Relaxed structures: Immm Rb2PtS2(001) on Fm-3m NaCl(100)

5 cells of Rb2PtS2(001) on 8 of NaCl(100), with [110] along [011]; the film is strained by −3.3% and −3.6% in the plane and +2.4% along its normal. The learned potential PET-MAD placed the film on the substrate, for up to three pairs of terminations. DFT then relaxed up to 6 Å on each side of the interface, with the rest of the substrate held and the rest of the film rigid, and the same atoms of each slab alone.

The interface (56 Cl, 56 Na, 25 Pt, 50 Rb and 50 S atoms), relaxed in r2SCAN+rVV10:
237
Lattice="7.8509 0 0 0 15.7018 0 0 0 57.6" pbc="T T F"
Cl 1.966 1.96 7.067
Cl 5.891 1.96 7.067
Cl 1.966 5.886 7.067
Cl 5.891 5.886 7.067
Cl 1.966 9.811 7.067
Cl 5.891 9.811 7.067
Cl 1.966 13.737 7.067
Cl 5.891 13.737 7.067
Na 0.003 -0.001 7.173
Na 3.929 -0.001 7.173
Na 0.003 3.925 7.173
Na 3.929 3.925 7.173
Na 0.003 7.85 7.173
Na 3.929 7.85 7.173
Na 0.003 11.775 7.173
Na 3.929 11.775 7.173
Cl 0.003 -0.001 9.912
Cl 3.928 -0.001 9.912
Na 1.974 1.968 9.881
Na 5.899 1.968 9.881
Cl 0.003 3.925 9.912
Cl 3.928 3.925 9.912
Na 1.974 5.893 9.881
Na 5.899 5.893 9.881
Cl 0.003 7.85 9.912
Cl 3.928 7.85 9.912
Na 1.974 9.819 9.881
Na 5.899 9.819 9.881
Cl 0.003 11.776 9.912
Cl 3.928 11.776 9.912
Na 1.974 13.744 9.881
Na 5.899 13.744 9.881
Na 0 0 12.679
Na 3.926 0 12.679
Cl 1.963 1.963 12.679
Cl 5.888 1.963 12.679
Na 0 3.925 12.679
Na 3.926 3.925 12.679
Cl 1.963 5.888 12.679
Cl 5.888 5.888 12.679
Na 0 7.851 12.679
Na 3.926 7.851 12.679
Cl 1.963 9.814 12.679
Cl 5.888 9.814 12.679
Na 0 11.776 12.679
Na 3.926 11.776 12.679
Cl 1.963 13.739 12.679
Cl 5.888 13.739 12.679
Cl 0 0 15.455
Cl 3.926 0 15.455
Na 1.963 1.963 15.455
Na 5.888 1.963 15.455
Cl 0 3.925 15.455
Cl 3.926 3.925 15.455
Na 1.963 5.888 15.455
Na 5.888 5.888 15.455
Cl 0 7.851 15.455
Cl 3.926 7.851 15.455
Na 1.963 9.814 15.455
Na 5.888 9.814 15.455
Cl 0 11.776 15.455
Cl 3.926 11.776 15.455
Na 1.963 13.739 15.455
Na 5.888 13.739 15.455
Na 0 0 18.231
Na 3.926 0 18.231
Cl 1.963 1.963 18.231
Cl 5.888 1.963 18.231
Na 0 3.925 18.231
Na 3.926 3.925 18.231
Cl 1.963 5.888 18.231
Cl 5.888 5.888 18.231
Na 0 7.851 18.231
Na 3.926 7.851 18.231
Cl 1.963 9.814 18.231
Cl 5.888 9.814 18.231
Na 0 11.776 18.231
Na 3.926 11.776 18.231
Cl 1.963 13.739 18.231
Cl 5.888 13.739 18.231
Cl 7.832 0.035 20.942
Cl 7.833 3.921 20.939
Cl 3.911 11.768 20.942
Cl 3.908 3.942 20.968
Cl 3.926 7.868 20.975
Na 5.907 9.821 21.028
Na 1.948 13.761 21.02
Na 5.882 13.753 20.997
Cl 3.907 0.005 21.095
Na 2.001 2.016 21.101
Na 5.808 2.006 21.083
Na 5.845 5.846 21.063
Na 1.978 5.861 21.071
Cl 7.829 7.841 21.091
Na 1.933 9.789 21.051
Cl 0.007 11.774 21.089
Na 7.79 3.95 23.537
Na 3.992 7.74 23.609
Na 3.866 11.854 23.562
Na 7.848 15.663 23.556
Cl 1.95 13.752 23.823
Cl 5.871 13.75 23.785
Cl 1.872 5.968 23.917
Na 7.746 7.885 23.933
Cl 5.817 9.88 23.867
Na 3.798 0.166 23.96
Cl 1.745 1.971 24.004
Cl 5.911 1.952 23.999
Cl 5.901 5.861 23.954
Cl 2.062 9.765 23.97
Na 0.072 11.736 23.976
Na 4.925 4.095 25.972
Rb 7.531 1.043 26.745
Rb 1.117 4.247 26.668
Rb 2.521 7.526 26.756
Rb 4.189 10.548 26.779
Rb 5.783 13.704 26.932
S 6.394 3.566 28.363
S 3.615 4.981 28.374
Pt 4.213 2.708 28.493
Pt 5.794 5.838 28.45
S 5.188 8.087 28.546
S 4.826 0.47 28.596
S 0.102 6.7 28.574
Pt 7.359 8.969 28.555
S 1.667 9.868 28.64
S 6.758 11.222 28.575
Pt 1.068 12.125 28.584
S 3.233 13.003 28.612
S 0.494 14.389 28.643
Pt 2.659 15.271 28.594
S 2.061 1.839 28.653
Rb 1.072 4.283 30.538
Rb 2.652 7.402 30.55
Rb 7.359 1.151 30.563
Rb 4.225 10.546 30.568
Rb 5.788 13.692 30.586
Rb 5.002 4.281 31.535
Rb 3.432 1.125 31.618
Rb 6.574 7.431 31.585
Rb 0.289 10.565 31.602
Rb 1.865 13.692 31.612
S 0.894 0.446 33.575
S 5.974 1.829 33.573
Pt 0.294 2.707 33.573
S 2.464 3.586 33.575
S 7.544 4.969 33.573
Pt 1.864 5.847 33.573
S 4.034 6.726 33.575
S 1.263 8.11 33.573
Pt 3.434 8.988 33.573
S 5.604 9.867 33.575
S 2.833 11.25 33.573
Pt 5.005 12.128 33.573
S 7.174 13.007 33.575
S 4.404 14.39 33.573
Pt 6.575 15.268 33.573
Rb 3.434 1.138 35.541
Rb 5.004 4.278 35.541
Rb 6.574 7.419 35.541
Rb 0.293 10.559 35.541
Rb 1.864 13.699 35.541
Rb 7.359 1.14 36.621
Rb 1.078 4.28 36.621
Rb 2.649 7.421 36.621
Rb 4.219 10.561 36.621
Rb 5.789 13.701 36.621
S 4.819 0.446 38.589
S 2.048 1.829 38.587
Pt 4.22 2.707 38.586
S 6.389 3.586 38.589
S 3.619 4.969 38.587
Pt 5.79 5.847 38.586
S 0.108 6.726 38.589
S 5.189 8.11 38.587
Pt 7.36 8.988 38.586
S 1.679 9.867 38.589
S 6.759 11.25 38.587
Pt 1.079 12.128 38.586
S 3.249 13.007 38.589
S 0.478 14.39 38.587
Pt 2.649 15.268 38.586
Rb 7.359 1.138 40.555
Rb 1.079 4.278 40.555
Rb 2.649 7.419 40.555
Rb 4.219 10.559 40.555
Rb 5.789 13.699 40.555
Rb 3.434 1.14 41.635
Rb 5.004 4.28 41.635
Rb 6.574 7.421 41.635
Rb 0.293 10.561 41.635
Rb 1.864 13.701 41.635
S 0.894 0.446 43.602
S 5.974 1.829 43.6
Pt 0.294 2.707 43.599
S 2.464 3.586 43.602
S 7.544 4.969 43.6
Pt 1.864 5.847 43.599
S 4.034 6.726 43.602
S 1.263 8.11 43.6
Pt 3.434 8.988 43.599
S 5.604 9.867 43.602
S 2.833 11.25 43.6
Pt 5.005 12.128 43.599
S 7.174 13.007 43.602
S 4.404 14.39 43.6
Pt 6.575 15.268 43.599
Rb 3.435 1.136 45.578
Rb 5.006 4.277 45.578
Rb 6.576 7.417 45.578
Rb 0.295 10.557 45.578
Rb 1.865 13.698 45.578
Rb 7.354 1.141 46.613
Rb 1.073 4.281 46.613
Rb 2.643 7.421 46.613
Rb 4.213 10.562 46.613
Rb 5.783 13.702 46.613
S 4.816 0.447 48.623
S 2.049 1.83 48.608
Pt 4.218 2.708 48.619
S 6.386 3.587 48.623
S 3.619 4.97 48.608
Pt 5.788 5.849 48.619
S 0.106 6.728 48.623
S 5.189 8.11 48.608
Pt 7.358 8.989 48.619
S 1.676 9.868 48.623
S 6.759 11.251 48.608
Pt 1.077 12.13 48.619
S 3.246 13.008 48.623
S 0.479 14.391 48.608
Pt 2.648 15.27 48.619
Rb 7.367 1.137 50.414
Rb 1.086 4.278 50.414
Rb 2.656 7.418 50.414
Rb 4.226 10.558 50.414
Rb 5.797 13.699 50.414

The strained slab of Immm Rb2PtS2(001) alone (25 Pt, 50 Rb and 50 S atoms), relaxed in r2SCAN+rVV10:
125
Lattice="7.8509 0 0 0 15.7018 0 0 0 38.4" pbc="T T F"
Rb 7.368 1.152 7.405
Rb 1.086 4.292 7.405
Rb 2.657 7.432 7.404
Rb 4.227 10.574 7.403
Rb 5.796 13.715 7.405
Pt 4.223 2.723 9.136
Pt 5.794 5.864 9.135
Pt 7.363 9.004 9.134
Pt 1.083 12.145 9.134
Pt 2.653 15.285 9.135
S 4.822 0.461 9.161
S 2.054 1.846 9.169
S 6.392 3.601 9.161
S 3.625 4.986 9.168
S 0.112 6.742 9.161
S 5.195 8.126 9.167
S 1.681 9.882 9.159
S 6.765 11.266 9.166
S 3.252 13.022 9.161
S 0.484 14.407 9.169
Rb 7.36 1.155 11.182
Rb 1.082 4.295 11.182
Rb 2.651 7.437 11.182
Rb 4.22 10.573 11.181
Rb 5.791 13.712 11.181
Rb 3.435 1.149 12.195
Rb 5.006 4.29 12.194
Rb 6.575 7.429 12.195
Rb 0.294 10.571 12.194
Rb 1.865 13.712 12.195
S 0.894 0.458 14.187
S 5.974 1.841 14.185
Pt 0.295 2.719 14.184
S 2.464 3.598 14.187
S 7.545 4.981 14.185
Pt 1.865 5.859 14.184
S 4.035 6.738 14.187
S 1.264 8.122 14.185
Pt 3.435 9 14.184
S 5.605 9.879 14.187
S 2.834 11.262 14.185
Pt 5.005 12.14 14.184
S 7.175 13.019 14.187
S 4.404 14.402 14.185
Pt 6.575 15.28 14.184
Rb 3.435 1.15 16.153
Rb 5.005 4.29 16.153
Rb 6.575 7.431 16.153
Rb 0.294 10.571 16.153
Rb 1.864 13.711 16.153
Rb 7.36 1.152 17.233
Rb 1.079 4.292 17.233
Rb 2.649 7.433 17.233
Rb 4.219 10.573 17.233
Rb 5.79 13.713 17.233
S 4.82 0.458 19.2
S 2.049 1.841 19.198
Pt 4.22 2.719 19.197
S 6.39 3.598 19.2
S 3.619 4.981 19.198
Pt 5.79 5.859 19.197
S 0.109 6.738 19.2
S 5.189 8.122 19.198
Pt 7.361 9 19.197
S 1.679 9.879 19.2
S 6.76 11.262 19.198
Pt 1.08 12.14 19.197
S 3.249 13.019 19.2
S 0.479 14.402 19.198
Pt 2.65 15.28 19.197
Rb 7.36 1.15 21.166
Rb 1.079 4.29 21.166
Rb 2.649 7.431 21.166
Rb 4.22 10.571 21.166
Rb 5.79 13.711 21.166
Rb 3.434 1.152 22.246
Rb 5.005 4.292 22.246
Rb 6.575 7.433 22.246
Rb 0.294 10.573 22.246
Rb 1.864 13.713 22.246
S 0.894 0.458 24.213
S 5.974 1.841 24.211
Pt 0.295 2.719 24.211
S 2.464 3.598 24.213
S 7.545 4.981 24.211
Pt 1.865 5.859 24.211
S 4.035 6.738 24.213
S 1.264 8.122 24.211
Pt 3.435 9 24.211
S 5.605 9.879 24.213
S 2.834 11.262 24.211
Pt 5.005 12.14 24.211
S 7.175 13.019 24.213
S 4.404 14.402 24.211
Pt 6.575 15.28 24.211
Rb 3.436 1.148 26.189
Rb 5.006 4.289 26.189
Rb 6.576 7.429 26.189
Rb 0.296 10.569 26.189
Rb 1.866 13.71 26.189
Rb 7.354 1.153 27.225
Rb 1.073 4.293 27.225
Rb 2.644 7.433 27.225
Rb 4.214 10.574 27.225
Rb 5.784 13.714 27.225
S 4.817 0.459 29.234
S 2.049 1.842 29.219
Pt 4.219 2.72 29.231
S 6.387 3.599 29.234
S 3.62 4.982 29.219
Pt 5.789 5.861 29.231
S 0.106 6.74 29.234
S 5.19 8.122 29.219
Pt 7.359 9.001 29.231
S 1.676 9.88 29.234
S 6.76 11.263 29.219
Pt 1.078 12.142 29.231
S 3.247 13.02 29.234
S 0.479 14.403 29.219
Pt 2.648 15.282 29.231
Rb 7.367 1.149 31.026
Rb 1.087 4.29 31.026
Rb 2.657 7.43 31.026
Rb 4.227 10.57 31.026
Rb 5.797 13.711 31.026
